Relaxed crystal structures

Y2C (R-3m), relaxed in r2SCAN:
{"group": "R-3m", "cell": {"a": 3.62, "c": 18.386}, "sites": [["C", "3a", 0, 0, 0], ["Y", "6c", 0, 0, 0.2604]]}
